Relaxed structures from a DFT study of W(cyclo[CCHCHCHCHCH])(C6H6) adsorbed on W(110)

They can include metastable forms and reference structures, such as a clean host or a free molecule. Learned potentials proposed many of the starting structures, and made any amorphous part.

A slab (C12H11W101), relaxed in rev-vdW-DF2 with the first 50 atoms held:
124
Lattice="13.7347 0 0 -4.5782 12.9492 0 0 0 25" pbc="T T F"
W 0 0 6
W 2.747 0 6
W 5.494 0 6
W 8.241 0 6
W 10.988 0 6
W -0.916 2.59 6
W 1.831 2.59 6
W 4.578 2.59 6
W 7.325 2.59 6
W 10.072 2.59 6
W -1.831 5.18 6
W 0.916 5.18 6
W 3.663 5.18 6
W 6.41 5.18 6
W 9.156 5.18 6
W -2.747 7.769 6
W 0 7.769 6
W 2.747 7.769 6
W 5.494 7.769 6
W 8.241 7.769 6
W -3.663 10.359 6
W -0.916 10.359 6
W 1.831 10.359 6
W 4.578 10.359 6
W 7.325 10.359 6
W 0.916 1.295 8.243
W 3.663 1.295 8.243
W 6.41 1.295 8.243
W 9.157 1.295 8.243
W 11.903 1.295 8.243
W 0 3.885 8.243
W 2.747 3.885 8.243
W 5.494 3.885 8.243
W 8.241 3.885 8.243
W 10.988 3.885 8.243
W -0.916 6.475 8.243
W 1.831 6.475 8.243
W 4.578 6.475 8.243
W 7.325 6.475 8.243
W 10.072 6.475 8.243
W -1.831 9.064 8.243
W 0.916 9.064 8.243
W 3.663 9.064 8.243
W 6.409 9.064 8.243
W 9.157 9.064 8.243
W -2.747 11.654 8.243
W 0 11.654 8.243
W 2.747 11.654 8.243
W 5.494 11.654 8.243
W 8.241 11.654 8.243
W 10.972 0.012 10.503
W 13.731 0.003 10.489
W 1.822 2.591 10.486
W 4.561 2.569 10.453
W 7.32 2.575 10.479
W 10.065 2.595 10.477
W 12.804 2.598 10.501
W -1.831 5.188 10.472
W 0.915 5.181 10.489
W 3.669 5.172 10.487
W 6.406 5.181 10.489
W 9.166 5.191 10.478
W -2.745 7.772 10.486
W -0.003 7.775 10.482
W 2.759 7.758 10.501
W 5.488 7.77 10.513
W 8.242 7.808 10.455
W 1.845 10.346 10.496
W -3.655 10.366 10.492
W -0.912 10.361 10.495
W 4.591 10.356 10.497
W 7.325 10.37 10.471
W -1.836 12.944 10.494
W 0.915 12.947 10.491
W 3.652 12.947 10.465
W 3.655 1.29 12.635
W 6.387 1.28 12.636
W 2.721 3.877 12.646
W -0.909 6.487 12.639
W 1.802 6.465 12.629
W 10.094 6.506 12.628
W 9.179 9.076 12.627
W 2.743 11.644 12.627
W 5.489 11.686 12.615
W 8.243 11.674 12.636
W 0.903 1.298 12.669
W 9.14 1.302 12.746
W 11.936 1.282 12.683
W -0.001 3.882 12.651
W 5.452 3.856 12.662
W 8.227 3.885 12.737
W 10.988 3.891 12.742
W 7.342 6.51 12.662
W 3.682 9.034 12.746
W -1.822 9.084 12.669
W 0.905 9.061 12.657
W -0.011 11.646 12.667
W -2.742 11.662 12.67
W 4.558 6.436 12.841
W 6.437 9.076 12.769
W 6.561 5.16 14.592
C 10.685 2.174 14.687
C 4.088 7.888 14.738
C 4.952 9.082 14.732
C 8.218 2.415 14.847
C 9.655 4.426 14.832
C 9.378 1.556 14.931
C 10.843 3.612 14.93
C 8.282 3.885 14.897
H 11.559 1.553 14.991
H 7.255 1.966 15.132
H 9.766 5.487 15.107
H 3.082 8.037 15.149
C 6.39 8.908 15.065
H 4.51 9.998 15.145
C 4.67 6.571 15.215
H 6.934 9.827 15.309
H 9.316 0.619 15.488
H 11.714 3.981 15.474
H 3.899 5.915 15.632
C 6.739 7.784 15.871
C 5.876 6.703 16.058
H 7.667 7.831 16.448
H 5.986 6.075 16.955

A slab (C12H11W101), relaxed in rev-vdW-DF2 with the first 50 atoms held:
124
Lattice="13.7347 0 0 -4.5782 12.9492 0 0 0 25" pbc="T T F"
W 0 0 6
W 2.747 0 6
W 5.494 0 6
W 8.241 0 6
W 10.988 0 6
W -0.916 2.59 6
W 1.831 2.59 6
W 4.578 2.59 6
W 7.325 2.59 6
W 10.072 2.59 6
W -1.831 5.18 6
W 0.916 5.18 6
W 3.663 5.18 6
W 6.41 5.18 6
W 9.156 5.18 6
W -2.747 7.769 6
W 0 7.769 6
W 2.747 7.769 6
W 5.494 7.769 6
W 8.241 7.769 6
W -3.663 10.359 6
W -0.916 10.359 6
W 1.831 10.359 6
W 4.578 10.359 6
W 7.325 10.359 6
W 0.916 1.295 8.243
W 3.663 1.295 8.243
W 6.41 1.295 8.243
W 9.157 1.295 8.243
W 11.903 1.295 8.243
W 0 3.885 8.243
W 2.747 3.885 8.243
W 5.494 3.885 8.243
W 8.241 3.885 8.243
W 10.988 3.885 8.243
W -0.916 6.475 8.243
W 1.831 6.475 8.243
W 4.578 6.475 8.243
W 7.325 6.475 8.243
W 10.072 6.475 8.243
W -1.831 9.064 8.243
W 0.916 9.064 8.243
W 3.663 9.064 8.243
W 6.409 9.064 8.243
W 9.157 9.064 8.243
W -2.747 11.654 8.243
W 0 11.654 8.243
W 2.747 11.654 8.243
W 5.494 11.654 8.243
W 8.241 11.654 8.243
W 2.736 0.009 10.496
W 5.492 0.001 10.484
W 10.985 0 10.493
W 1.827 2.593 10.482
W 4.566 2.597 10.496
W 7.322 2.59 10.483
W 10.059 2.579 10.466
W 12.815 2.574 10.49
W -1.819 5.171 10.499
W 0.929 5.189 10.49
W 3.666 5.188 10.472
W 6.41 5.178 10.485
W 9.166 5.178 10.493
W -2.742 7.76 10.494
W 0.005 7.785 10.468
W 2.746 7.772 10.493
W 5.496 7.771 10.49
W 8.246 7.765 10.489
W -3.661 10.359 10.485
W -0.916 10.362 10.483
W 1.834 10.362 10.491
W 4.579 10.358 10.495
W 7.325 10.356 10.49
W 3.66 12.945 10.491
W 9.15 12.942 10.472
W 9.144 1.289 12.644
W 11.881 1.269 12.638
W 5.502 3.891 12.646
W 8.214 3.874 12.646
W 1.847 6.504 12.638
W 4.594 6.486 12.638
W 7.343 6.47 12.647
W 9.166 9.05 12.647
W -1.829 9.091 12.647
W 0.916 9.077 12.646
W -2.75 11.643 12.646
W 8.235 11.635 12.638
W 0.908 1.279 12.736
W 3.703 1.266 12.67
W 6.398 1.297 12.657
W 10.944 3.84 12.7
W 2.757 3.896 12.738
W -0.89 6.526 12.705
W 10.097 6.461 12.703
W 3.675 9.076 12.666
W 6.418 9.058 12.668
W 5.486 11.638 12.666
W -0.006 11.663 12.657
W 2.747 11.654 12.668
W -0.022 3.901 12.758
C 2.505 2.107 14.647
W -1.632 5.021 14.763
C 1.213 1.471 14.93
H 3.392 1.482 14.918
C 0.054 2.319 14.886
C 2.67 3.538 14.931
C 0.129 3.781 14.891
C 1.481 4.343 14.89
H 9.544 6.918 15.11
H 12.827 1.876 15.181
H 1.574 5.397 15.187
H 1.176 0.516 15.456
H 3.555 3.893 15.463
H 9.133 4.491 15.599
C 10.306 6.325 15.646
H -1.993 7.963 15.737
C 10.064 4.954 15.926
C -2.193 6.926 16.006
C 11.015 4.21 16.689
C -1.248 6.179 16.772
H 10.826 3.16 16.911
C -1.541 4.844 17.148
H -0.301 6.636 17.06
H -0.802 4.267 17.704

A slab (C12H11W101), relaxed in rev-vdW-DF2 with the first 50 atoms held:
124
Lattice="13.7347 0 0 -4.5782 12.9492 0 0 0 25" pbc="T T F"
W 0 0 6
W 2.747 0 6
W 5.494 0 6
W 8.241 0 6
W 10.988 0 6
W -0.916 2.59 6
W 1.831 2.59 6
W 4.578 2.59 6
W 7.325 2.59 6
W 10.072 2.59 6
W -1.831 5.18 6
W 0.916 5.18 6
W 3.663 5.18 6
W 6.41 5.18 6
W 9.156 5.18 6
W -2.747 7.769 6
W 0 7.769 6
W 2.747 7.769 6
W 5.494 7.769 6
W 8.241 7.769 6
W -3.663 10.359 6
W -0.916 10.359 6
W 1.831 10.359 6
W 4.578 10.359 6
W 7.325 10.359 6
W 0.916 1.295 8.243
W 3.663 1.295 8.243
W 6.41 1.295 8.243
W 9.157 1.295 8.243
W 11.903 1.295 8.243
W 0 3.885 8.243
W 2.747 3.885 8.243
W 5.494 3.885 8.243
W 8.241 3.885 8.243
W 10.988 3.885 8.243
W -0.916 6.475 8.243
W 1.831 6.475 8.243
W 4.578 6.475 8.243
W 7.325 6.475 8.243
W 10.072 6.475 8.243
W -1.831 9.064 8.243
W 0.916 9.064 8.243
W 3.663 9.064 8.243
W 6.409 9.064 8.243
W 9.157 9.064 8.243
W -2.747 11.654 8.243
W 0 11.654 8.243
W 2.747 11.654 8.243
W 5.494 11.654 8.243
W 8.241 11.654 8.243
W 0.023 0.001 10.48
W 2.751 0.008 10.471
W 5.498 0.006 10.485
W 8.241 0.004 10.484
W -0.915 2.594 10.49
W 1.83 2.588 10.491
W 4.581 2.593 10.485
W 7.321 2.585 10.49
W 10.074 2.587 10.485
W 0.9 5.182 10.49
W 3.648 5.191 10.502
W 6.405 5.181 10.485
W 9.149 5.164 10.467
W 11.895 5.176 10.477
W -0.003 7.768 10.493
W 2.738 7.782 10.494
W 5.494 7.769 10.494
W 8.244 7.763 10.489
W 10.985 7.77 10.486
W 7.328 10.341 10.483
W -3.665 10.364 10.505
W -0.9 10.384 10.466
W 1.84 10.365 10.466
W 4.578 10.354 10.49
W 6.424 12.939 10.494
W 0.907 1.3 12.644
W 3.672 1.292 12.643
W 11.876 1.313 12.646
W 0.009 3.864 12.648
W 2.772 3.856 12.647
W 8.237 3.876 12.646
W 10.971 3.872 12.649
W 3.689 9.074 12.641
W 0.006 11.668 12.62
W 2.743 11.673 12.637
W 5.451 11.687 12.643
W 6.417 1.311 12.659
W 9.15 1.3 12.669
W 5.498 3.878 12.665
W -0.91 6.422 12.749
W 10.029 6.417 12.654
W 4.604 6.466 12.654
W 7.321 6.457 12.657
W -1.826 9.107 12.658
W 0.93 9.067 12.733
W 6.403 9.089 12.668
W 8.219 11.681 12.743
W 1.869 6.444 12.792
W 9.12 9.034 12.76
W -2.745 11.641 12.769
W -2.786 7.971 14.636
C -0.682 8.241 14.568
C 8.113 10.112 14.618
C 0.361 5.973 14.795
C -4.116 12.104 14.805
C -0.837 6.803 14.885
C 0.549 8.914 14.936
H 7.112 9.726 14.918
C 8.252 11.568 14.881
C 1.669 6.626 14.97
C 1.721 8.084 14.969
C -2.945 11.239 15.023
H 0.552 0.208 15.111
C 9.243 9.251 15.138
H 0.293 4.944 15.18
H 2.659 8.53 15.321
H 0.569 9.912 15.38
H 2.437 6.09 15.53
H -2.108 11.752 15.509
H 7.513 12.076 15.504
C -3.246 9.892 15.588
H -1.572 6.494 15.697
H 8.844 8.44 15.786
H -3.007 9.797 16.663
